Relaxed crystal structures

Ge4TeSe3 (Pmn21), relaxed in HSEsol:
{"group": "Pmn2_1", "cell": {"a": 11.324, "b": 5.747, "c": 5.762}, "sites": [["Ge", "2a", 0, 0.2154, 0], ["Ge", "2a", 0, 0.7555, 0.4704], ["Ge", "4b", 0.2442, 0.7156, 0.9723], ["Te", "2a", 0, 0.2457, 0.5217], ["Se", "2a", 0, 0.7593, 0.025], ["Se", "4b", 0.2496, 0.2666, 0.0236]]}
